Relaxed point defects in PbZn31S32 (P-43m)

Each is one defect in a periodic cell, named by the atoms that it adds and removes. Nearby atoms may have rearranged, and its site needn't be the most stable one. Unless it was free, the lattice is the bulk crystal's, which may come from another functional.

Zn in place of one S atom (PbS31Zn32, charge -2), loosely relaxed in r2SCAN:
64
Lattice="10.8498 0 0 0 10.8498 0 0 0 10.8498" pbc="T T T"
Zn 8.14 8.132 0.02
Pb 0.772 0.72 0.737
S 6.774 1.345 1.346
S 9.385 4.138 1.323
S 4.131 9.403 1.348
S 4.114 4.106 1.365
S 1.348 6.769 1.353
S 6.763 6.77 1.352
S 9.405 9.394 1.421
Zn 2.191 2.243 2.217
Zn 10.651 2.562 2.553
Zn 2.607 10.713 2.608
Zn 5.451 2.703 2.708
Zn 2.723 5.439 2.71
Zn 8.1 5.444 2.712
Zn 5.45 8.102 2.717
Zn 10.8 8.116 2.71
Zn 8.124 10.784 2.703
S 9.391 1.326 4.131
S 4.119 1.359 4.115
S 1.366 4.092 4.093
S 6.776 4.077 4.077
S 9.472 6.748 4.091
S 4.076 6.778 4.083
S 1.338 9.399 4.132
S 6.758 9.466 4.096
Zn 2.722 2.707 5.438
Zn 8.103 2.709 5.441
Zn 0.011 5.429 5.428
Zn 5.426 5.421 5.421
Zn 8.143 8.128 5.427
Zn 5.441 10.836 5.444
Zn 10.843 10.833 5.404
Zn 2.72 8.108 5.452
S 9.469 4.093 6.745
S 6.77 1.35 6.772
S 1.347 1.352 6.77
S 4.076 4.083 6.777
S 1.344 6.773 6.768
S 6.77 6.781 6.781
S 4.087 9.476 6.769
S 9.479 9.481 6.782
Zn 8.146 0.019 8.137
Zn 5.454 2.718 8.099
Zn 10.793 2.71 8.112
Zn 8.141 5.427 8.128
Zn 2.72 5.456 8.103
Zn 0.017 8.139 8.139
Zn 5.433 8.147 8.15
Zn 2.701 10.806 8.135
S 4.136 1.344 9.396
S 9.412 1.418 9.403
S 1.33 4.141 9.387
S 1.391 9.423 9.424
S 6.755 4.097 9.468
S 4.084 6.768 9.479
S 9.477 6.783 9.48
S 6.789 9.49 9.491
Zn 2.585 2.592 10.675
Zn 8.122 2.703 10.785
Zn 5.435 5.441 10.838
Zn 10.841 5.408 10.832
Zn 2.7 8.137 10.809
Zn 5.404 10.839 10.841

Zn in place of one S atom (PbS31Zn32, charge -4), loosely relaxed in r2SCAN:
64
Lattice="10.8498 0 0 0 10.8498 0 0 0 10.8498" pbc="T T T"
Zn 8.097 2.766 0.03
Zn 0.022 5.419 0.028
Zn 5.353 5.437 0.019
Zn 8.051 8.12 0.006
S 6.799 1.334 1.332
S 1.393 6.778 1.336
S 4.074 9.498 1.34
S 4.066 4.069 1.395
S 9.493 4.079 1.379
S 6.733 6.745 1.393
S 1.551 1.555 1.555
S 9.28 9.261 1.629
Zn 5.487 2.692 2.686
Zn 2.687 5.414 2.705
Zn 8.094 0.033 2.766
Zn 10.841 2.778 2.776
Zn 8.123 5.426 2.804
Zn 0.039 8.005 2.772
Zn 5.419 8.137 2.752
Zn 2.786 10.834 2.754
S 6.746 4.023 4.023
S 3.944 6.83 3.991
S 1.344 9.519 4.044
S 6.681 9.622 4.021
S 4.066 1.402 4.063
S 9.492 1.382 4.076
S 1.351 4.104 4.1
S 9.523 6.766 4.074
Zn 0.022 0.031 5.415
Zn 5.35 0.023 5.433
Zn 2.687 2.709 5.407
Zn 8.124 2.809 5.428
Zn 10.789 5.431 5.431
Zn 2.728 8.195 5.445
Zn 5.162 5.852 5.856
Zn 7.7 8.415 5.868
Zn 7.492 6.083 6.062
S 6.734 1.395 6.744
S 1.364 6.75 6.749
S 4.124 9.474 6.743
S 1.393 1.339 6.775
S 3.943 3.99 6.829
S 9.524 4.076 6.772
S 9.587 9.62 6.842
Zn 6.044 7.503 7.502
Zn 0.039 2.768 8.008
Zn 2.831 10.817 8.018
Zn 8.052 0.007 8.118
Zn 5.419 2.751 8.137
Zn 10.842 8.084 8.085
Zn 2.727 5.447 8.194
Zn 7.704 5.861 8.394
S 9.284 1.624 9.264
S 1.603 9.286 9.285
S 4.072 1.342 9.497
S 1.345 4.047 9.517
S 4.129 6.745 9.468
S 6.803 9.495 9.495
S 6.684 4.025 9.617
S 9.582 6.842 9.617
Zn 2.784 2.755 10.833
Zn 2.836 8.019 10.813
Zn 5.489 10.808 10.806
Pb 10.797 10.833 10.824

Zn in place of one S atom (PbS31Zn32, charge +3, atomic moments summing to 0.6 μB), relaxed in r2SCAN:
64
Lattice="10.8498 0 0 0 10.8498 0 0 0 10.8498" pbc="T T T"
Pb 0.315 0.31 0.306
S 6.775 1.315 1.311
S 9.448 4.061 1.304
S 1.313 6.778 1.314
S 6.753 6.76 1.324
S 4.053 9.45 1.296
S 4.028 4.033 1.395
S 9.42 9.418 1.363
Zn 2.419 2.442 2.44
Zn 5.566 2.687 2.684
Zn 8.09 5.422 2.684
Zn 2.69 5.564 2.687
Zn 5.423 8.092 2.683
Zn 10.798 8.076 2.69
Zn 8.086 10.799 2.685
Zn 10.519 2.948 2.946
Zn 2.95 10.51 2.947
S 4.029 1.397 4.03
S 1.386 4.047 4.042
S 9.453 6.748 4.04
S 6.743 9.466 4.035
S 9.447 1.307 4.058
S 6.772 4.065 4.06
S 4.06 6.781 4.06
S 1.298 9.454 4.057
Zn 8.089 2.69 5.417
Zn 5.409 5.412 5.407
Zn 2.682 8.091 5.421
Zn 8.095 8.101 5.401
Zn 10.817 10.818 5.431
Zn 10.741 5.481 5.476
Zn 5.484 10.746 5.476
Zn 2.691 2.692 5.56
S 9.453 4.045 6.744
S 4.044 9.462 6.736
S 9.454 9.46 6.74
S 1.313 1.318 6.774
S 6.755 1.328 6.756
S 4.061 4.064 6.777
S 1.321 6.754 6.751
S 6.75 6.756 6.752
Zn 5.423 2.684 8.089
Zn 10.797 2.695 8.071
Zn 2.682 5.423 8.088
Zn 8.096 5.406 8.098
Zn 5.406 8.102 8.098
Zn 10.777 8.096 8.092
Zn 2.692 10.793 8.072
Zn 8.1 10.777 8.096
S 4.051 1.299 9.446
S 9.42 1.366 9.413
S 1.298 4.06 9.45
S 1.36 9.418 9.414
S 6.743 4.037 9.463
S 4.044 6.74 9.458
S 9.455 6.744 9.458
S 6.741 9.461 9.459
Zn 2.953 2.954 10.504
Zn 5.483 5.48 10.741
Zn 8.087 2.688 10.796
Zn 10.818 5.433 10.816
Zn 2.692 8.077 10.79
Zn 8.101 8.099 10.776
Zn 5.432 10.817 10.813

Zn in place of one S atom (PbS31Zn32, charge -1, atomic moments summing to 0.6 μB), loosely relaxed in r2SCAN:
64
Lattice="10.8498 0 0 0 10.8498 0 0 0 10.8498" pbc="T T T"
Zn 8.166 8.132 0.003
Pb 0.618 0.691 0.682
S 6.78 1.35 1.349
S 9.379 4.137 1.331
S 1.345 6.771 1.347
S 6.769 6.784 1.344
S 4.133 9.408 1.312
S 4.096 4.099 1.36
S 9.429 9.415 1.428
Zn 2.124 2.242 2.231
Zn 10.605 2.586 2.595
Zn 2.768 10.739 2.625
Zn 5.46 2.709 2.706
Zn 2.696 5.451 2.717
Zn 8.097 5.455 2.718
Zn 5.442 8.101 2.714
Zn 10.814 8.109 2.714
Zn 8.11 10.787 2.718
S 9.375 1.328 4.14
S 4.099 1.362 4.101
S 1.346 4.091 4.091
S 6.769 4.081 4.08
S 4.065 6.779 4.072
S 9.476 6.762 4.089
S 1.361 9.468 4.064
S 6.745 9.467 4.093
Zn 5.41 5.425 5.423
Zn 10.845 5.44 5.438
Zn 2.704 8.124 5.423
Zn 8.135 8.131 5.428
Zn 10.843 10.843 5.397
Zn 2.697 2.719 5.452
Zn 8.096 2.719 5.454
Zn 5.438 10.828 5.455
S 1.345 1.347 6.771
S 6.771 1.343 6.784
S 4.067 4.074 6.779
S 9.476 4.09 6.76
S 1.356 6.77 6.767
S 6.769 6.776 6.775
S 4.073 9.472 6.762
S 9.494 9.479 6.767
Zn 8.167 0.002 8.134
Zn 5.446 2.715 8.099
Zn 10.814 2.716 8.108
Zn 2.704 5.427 8.121
Zn 8.135 5.429 8.13
Zn 0.016 8.127 8.128
Zn 5.427 8.135 8.134
Zn 2.688 10.79 8.126
S 4.138 1.31 9.401
S 9.43 1.429 9.416
S 1.373 9.422 9.423
S 1.363 4.066 9.465
S 6.746 4.095 9.467
S 4.073 6.763 9.473
S 9.493 6.766 9.48
S 6.801 9.476 9.477
Zn 2.764 2.614 10.728
Zn 8.111 2.72 10.789
Zn 10.844 5.395 10.843
Zn 5.437 5.455 10.828
Zn 2.688 8.127 10.791
Zn 5.449 10.832 10.831

Zn in place of one S atom (PbS31Zn32, charge -3, atomic moments summing to 0.5 μB), loosely relaxed in r2SCAN:
64
Lattice="10.8498 0 0 0 10.8498 0 0 0 10.8498" pbc="T T T"
Zn 8.111 2.772 0.029
Zn 0.064 5.421 0.038
Pb 10.776 10.756 0.01
Zn 8.098 8.083 0.065
S 6.795 1.321 1.293
S 4.051 9.479 1.325
S 4.052 4.089 1.369
S 9.503 4.086 1.375
S 6.724 6.726 1.399
S 1.386 6.802 1.367
S 1.53 1.544 1.518
S 9.269 9.221 1.709
Zn 5.418 2.634 2.613
Zn 2.678 5.424 2.719
Zn 5.394 8.116 2.734
Zn 2.745 10.811 2.736
Zn 8.102 0.055 2.761
Zn 10.845 2.773 2.764
Zn 8.113 5.4 2.795
Zn 10.828 7.948 2.878
S 4.007 1.416 4.041
S 6.732 3.912 3.951
S 3.989 6.782 4.037
S 6.602 9.684 3.974
S 9.5 1.386 4.084
S 1.325 4.114 4.11
S 1.342 9.49 4.062
S 9.384 6.732 4.193
Zn 0.04 0.035 5.424
Zn 5.278 0.067 5.421
Zn 2.69 2.754 5.42
Zn 8.116 2.767 5.444
Zn 5.461 5.467 5.416
Zn 10.762 5.413 5.455
Zn 2.733 8.174 5.456
Zn 7.44 8.73 5.942
Zn 7.442 6.392 6.121
S 1.353 6.74 6.744
S 4.123 9.47 6.741
S 1.395 1.378 6.779
S 6.727 1.369 6.753
S 4.041 4.061 6.762
S 9.438 4.103 6.819
S 9.573 9.634 6.832
Zn 6.282 7.656 7.886
Zn 0.031 2.806 8.017
Zn 2.807 10.809 8.012
Zn 8.101 0.044 8.144
Zn 5.412 2.738 8.123
Zn 2.772 5.474 8.147
Zn 10.812 8.072 8.068
Zn 7.838 5.702 8.348
S 9.335 1.631 9.295
S 1.58 9.276 9.261
S 4.203 6.783 9.403
S 4.065 1.339 9.48
S 1.384 4.079 9.482
S 6.699 4.019 9.586
S 9.593 6.817 9.63
S 6.873 9.508 9.552
Zn 2.776 2.757 10.812
Zn 5.367 5.437 10.843
Zn 2.826 8.012 10.769
Zn 5.448 10.793 10.802

Pb in place of one S atom (Pb2S31Zn31, charge -2), loosely relaxed in r2SCAN:
64
Lattice="10.8498 0 0 0 10.8498 0 0 0 10.8498" pbc="T T T"
Zn 5.442 0.02 0.016
Zn 8.106 2.844 0.03
Zn 0.02 5.449 0.016
Zn 5.394 5.409 0.026
Zn 2.826 8.118 0.058
Zn 8.103 8.093 0.051
Pb 1.217 1.19 1.188
S 4.064 4.067 1.344
S 6.822 1.377 1.376
S 9.441 4.188 1.377
S 6.73 6.727 1.372
S 1.382 6.811 1.392
S 4.199 9.433 1.396
S 9.214 9.185 1.774
Zn 5.394 2.705 2.697
Zn 10.783 2.704 2.697
Zn 2.724 5.389 2.714
Zn 8.112 5.463 2.738
Zn 2.699 10.737 2.714
Zn 8.107 0.032 2.842
Zn 5.489 8.1 2.753
Zn 0.052 8.088 2.858
S 4.07 1.35 4.066
S 1.353 4.077 4.074
S 6.761 4.071 4.065
S 9.477 6.736 4.147
S 4.084 6.762 4.081
S 9.441 1.383 4.182
S 1.386 9.426 4.209
S 6.741 9.486 4.154
Zn 0.02 0.021 5.442
Zn 5.396 0.028 5.409
Zn 2.724 2.717 5.387
Zn 0.034 5.409 5.403
Zn 5.448 5.432 5.428
Zn 8.156 8.15 5.448
Zn 8.111 2.742 5.457
Zn 2.765 8.099 5.484
S 6.732 1.376 6.725
S 9.475 4.153 6.73
S 1.369 6.741 6.74
S 1.381 1.395 6.807
S 4.084 4.084 6.759
S 6.784 6.801 6.796
S 4.133 9.494 6.758
S 9.502 9.512 6.803
Zn 2.826 0.059 8.113
Zn 8.105 0.056 8.093
Zn 5.49 2.758 8.097
Zn 0.05 2.865 8.079
Zn 2.765 5.486 8.099
Zn 8.155 5.453 8.146
Zn 0.045 8.109 8.103
Zn 5.446 8.165 8.162
S 9.218 1.78 9.184
S 1.712 9.243 9.24
S 4.199 1.398 9.427
S 1.383 4.212 9.422
S 6.742 4.158 9.482
S 4.133 6.762 9.492
S 9.502 6.807 9.506
S 6.806 9.512 9.509
Pb 10.382 10.443 10.444
Zn 2.692 2.71 10.725

Pb in place of one S atom (Pb2S31Zn31, charge -1, atomic moments summing to 0.6 μB), loosely relaxed in r2SCAN:
64
Lattice="10.8498 0 0 0 10.8498 0 0 0 10.8498" pbc="T T T"
Zn 5.478 0.005 0
Zn 8.102 2.836 0.028
Zn 0.021 5.432 0.026
Zn 5.396 5.413 0.018
Zn 2.808 8.094 0.041
Zn 8.09 8.063 0.047
Pb 1.114 1.206 1.197
S 6.821 1.375 1.372
S 4.085 4.071 1.382
S 9.422 4.193 1.385
S 6.714 6.733 1.379
S 1.381 6.801 1.39
S 4.189 9.438 1.358
S 9.221 9.199 1.743
Zn 5.454 2.724 2.718
Zn 2.711 5.4 2.732
Zn 2.859 10.807 2.687
Zn 8.1 0.029 2.833
Zn 10.716 2.757 2.762
Zn 8.112 5.488 2.756
Zn 0.05 8.093 2.832
Zn 5.47 8.108 2.76
S 4.086 1.388 4.069
S 1.341 4.079 4.076
S 6.774 4.096 4.091
S 4.068 6.774 4.08
S 9.492 6.762 4.148
S 1.406 9.512 4.105
S 6.738 9.49 4.144
S 9.418 1.385 4.193
Zn 0.021 0.029 5.429
Zn 5.397 0.021 5.409
Zn 2.711 2.736 5.399
Zn 0.022 5.414 5.408
Zn 5.428 5.446 5.441
Zn 2.739 8.136 5.447
Zn 8.148 8.155 5.45
Zn 8.111 2.763 5.484
S 6.716 1.383 6.729
S 1.387 6.731 6.729
S 4.123 9.494 6.747
S 1.38 1.392 6.798
S 4.068 4.085 6.77
S 9.492 4.154 6.757
S 6.783 6.801 6.797
S 9.516 9.512 6.789
Zn 2.809 0.043 8.09
Zn 8.09 0.051 8.061
Zn 0.049 2.838 8.087
Zn 5.473 2.767 8.103
Zn 2.738 5.449 8.135
Zn 0.044 8.078 8.075
Zn 8.147 5.454 8.151
Zn 5.437 8.157 8.154
S 9.22 1.75 9.194
S 1.706 9.227 9.225
S 4.193 1.361 9.429
S 1.405 4.107 9.509
S 6.739 4.148 9.489
S 4.122 6.752 9.491
S 9.517 6.792 9.509
S 6.818 9.497 9.495
Pb 10.342 10.39 10.382
Zn 2.863 2.687 10.796

Pb in place of one Zn atom (Pb2S32Zn30, charge +2), loosely relaxed in r2SCAN:
64
Lattice="10.8498 0 0 0 10.8498 0 0 0 10.8498" pbc="T T T"
Pb 10.576 0.009 0.04
Zn 8.065 2.807 0
Zn 5.348 5.433 0.004
Zn 2.785 8.116 0.009
S 6.831 1.348 1.344
S 9.501 4.079 1.345
S 1.416 6.752 1.33
S 6.688 6.761 1.335
S 4.088 9.505 1.344
S 1.454 1.431 1.425
S 4.103 4.048 1.378
S 9.316 9.224 1.62
Zn 8.065 5.413 2.613
Zn 5.49 2.709 2.704
Zn 10.826 2.713 2.707
Zn 2.79 5.427 2.688
Zn 0.228 8.137 2.705
Zn 5.402 8.136 2.714
Zn 2.797 10.845 2.73
Zn 8.065 0.003 2.803
S 9.319 7.052 3.798
S 4.1 1.383 4.043
S 1.441 4.004 4
S 9.502 1.35 4.073
S 6.832 4.075 4.073
S 4.084 6.768 4.081
S 1.424 9.516 4.086
S 6.678 9.528 4.095
Zn 5.346 0.009 5.428
Zn 8.065 2.613 5.409
Zn 2.79 2.692 5.425
Zn 5.461 5.423 5.417
Pb 10.599 5.435 5.425
Zn 2.794 8.161 5.417
Zn 8.059 8.234 5.424
Zn 0.016 10.842 5.411
S 1.414 1.334 6.748
S 6.687 1.337 6.758
S 4.085 4.086 6.764
S 6.827 6.776 6.77
S 1.453 6.852 6.85
S 4.102 9.476 6.801
S 9.5 9.501 6.769
S 9.318 3.809 7.04
Zn 8.063 10.84 8.037
Zn 2.787 0.013 8.11
Zn 0.225 2.716 8.125
Zn 5.403 2.719 8.132
Zn 5.482 8.138 8.134
Zn 10.827 8.14 8.134
Zn 2.793 5.419 8.16
Zn 8.06 5.431 8.227
S 9.323 1.623 9.223
S 1.443 9.436 9.429
S 4.087 1.349 9.501
S 1.422 4.088 9.512
S 6.68 4.101 9.523
S 4.1 6.806 9.474
S 9.503 6.773 9.495
S 6.832 9.501 9.5
Zn 2.797 2.735 10.843
Zn 0.016 5.417 10.838
Zn 8.065 8.036 10.836
Zn 5.458 10.848 10.842

One Pb vacancy (PbS64Zn62, charge -2), relaxed in r2SCAN:
127
Lattice="10.8498 10.8498 0 10.8498 0 -10.8498 0 10.8498 -10.8498" pbc="T T T"
Zn 16.269 16.281 -21.677
Zn 13.511 13.501 -21.644
Zn 19.049 19.039 -21.645
S 12.178 12.174 -20.38
S 20.377 20.372 -20.381
S 14.924 14.918 -20.343
S 17.632 17.626 -20.345
Zn 13.509 10.909 -19.053
Zn 21.64 19.041 -19.052
Zn 19.049 21.636 -19.051
Zn 10.915 13.503 -19.05
Zn 16.261 13.564 -18.987
Zn 13.572 16.251 -18.983
Zn 18.987 16.29 -18.987
Zn 16.3 18.979 -18.983
S 12.209 9.491 -17.648
S 9.497 12.204 -17.645
S 14.925 12.203 -17.632
S 12.209 14.92 -17.629
S 17.638 14.914 -17.633
S 14.924 17.627 -17.631
S 20.347 17.625 -17.631
S 17.631 20.342 -17.629
Zn 13.548 8.152 -16.298
Zn 10.854 10.847 -16.319
Zn 16.27 10.874 -16.268
Zn 8.153 13.547 -16.302
Zn 13.575 13.568 -16.302
Zn 18.988 13.562 -16.261
Zn 10.878 16.276 -16.275
Zn 16.281 16.27 -16.28
Zn 21.677 16.28 -16.268
Zn 13.57 18.98 -16.258
Zn 18.981 18.976 -16.303
Zn 16.275 21.672 -16.274
S 6.742 12.219 -14.959
S 9.482 14.959 -14.96
S 12.218 6.754 -14.944
S 9.49 9.488 -14.93
S 14.946 9.483 -14.945
S 12.213 12.211 -14.93
S 17.637 12.201 -14.92
S 14.925 14.917 -14.92
S 20.348 14.914 -14.92
S 12.21 17.631 -14.919
S 17.633 17.626 -14.921
S 14.919 20.34 -14.919
Zn 10.837 8.079 -13.623
Zn 16.296 8.151 -13.55
Zn 8.067 10.838 -13.643
Zn 13.622 10.863 -13.623
Zn 10.862 13.633 -13.644
Zn 16.304 13.567 -13.573
Zn 18.983 16.247 -13.573
Zn 13.572 16.295 -13.572
Zn 16.255 18.977 -13.571
Zn 13.549 5.404 -13.55
Zn 19.055 10.908 -13.508
Zn 21.642 13.495 -13.508
Zn 10.911 19.048 -13.505
Zn 13.502 21.638 -13.504
S 9.27 12.431 -12.45
S 12.39 9.31 -12.396
S 12.21 4.052 -12.208
S 9.491 6.77 -12.21
S 14.946 6.754 -12.215
S 6.781 9.485 -12.212
S 17.648 9.489 -12.209
S 4.062 12.203 -12.208
S 14.93 12.209 -12.21
S 20.388 12.163 -12.17
S 12.214 14.919 -12.212
S 17.634 14.916 -12.204
S 6.739 14.961 -12.217
S 9.497 17.638 -12.208
S 14.92 17.63 -12.206
S 12.167 20.382 -12.169
Zn 10.854 5.383 -10.855
Zn 8.063 8.052 -10.863
Zn 5.394 10.845 -10.855
Zn 16.319 10.847 -10.855
Zn 19.053 13.498 -10.916
Zn 8.07 13.629 -10.856
Zn 13.647 13.638 -10.863
Zn 10.854 16.305 -10.855
Zn 16.276 16.274 -10.878
Zn 13.5 19.048 -10.913
Zn 13.618 8.082 -10.841
Pb 10.817 10.883 -10.808
S 9.497 4.054 -9.495
S 6.74 6.737 -9.478
S 12.211 6.772 -9.489
S 4.061 9.492 -9.495
S 14.929 9.49 -9.49
S 6.784 12.204 -9.493
S 17.646 12.204 -9.494
S 9.495 14.916 -9.492
S 14.963 14.96 -9.479
S 12.207 17.638 -9.495
S 9.256 9.242 -9.264
S 12.458 12.445 -9.264
Zn 2.703 5.448 -8.15
Zn 8.152 5.398 -8.154
Zn 5.402 8.147 -8.15
Zn 16.302 13.548 -8.153
Zn 10.856 8.058 -8.069
Zn 8.066 10.842 -8.069
Zn 13.642 10.844 -8.069
Zn 10.857 13.634 -8.068
S 6.784 4.067 -6.781
S 4.068 6.783 -6.778
S 12.212 9.488 -6.783
S 9.496 12.203 -6.785
S 9.48 6.737 -6.738
S 6.737 9.48 -6.735
S 14.963 12.219 -6.739
S 12.221 14.963 -6.736
Zn 2.704 2.701 -5.405
Zn 5.426 5.424 -5.428
Zn 8.148 8.147 -5.405
Zn 10.854 10.846 -5.395
S 4.069 4.07 -4.066
S 6.779 6.781 -4.067
S 9.496 9.491 -4.062
S 12.21 12.204 -4.061
Zn 5.403 2.701 -2.704
Zn 8.149 5.447 -2.704
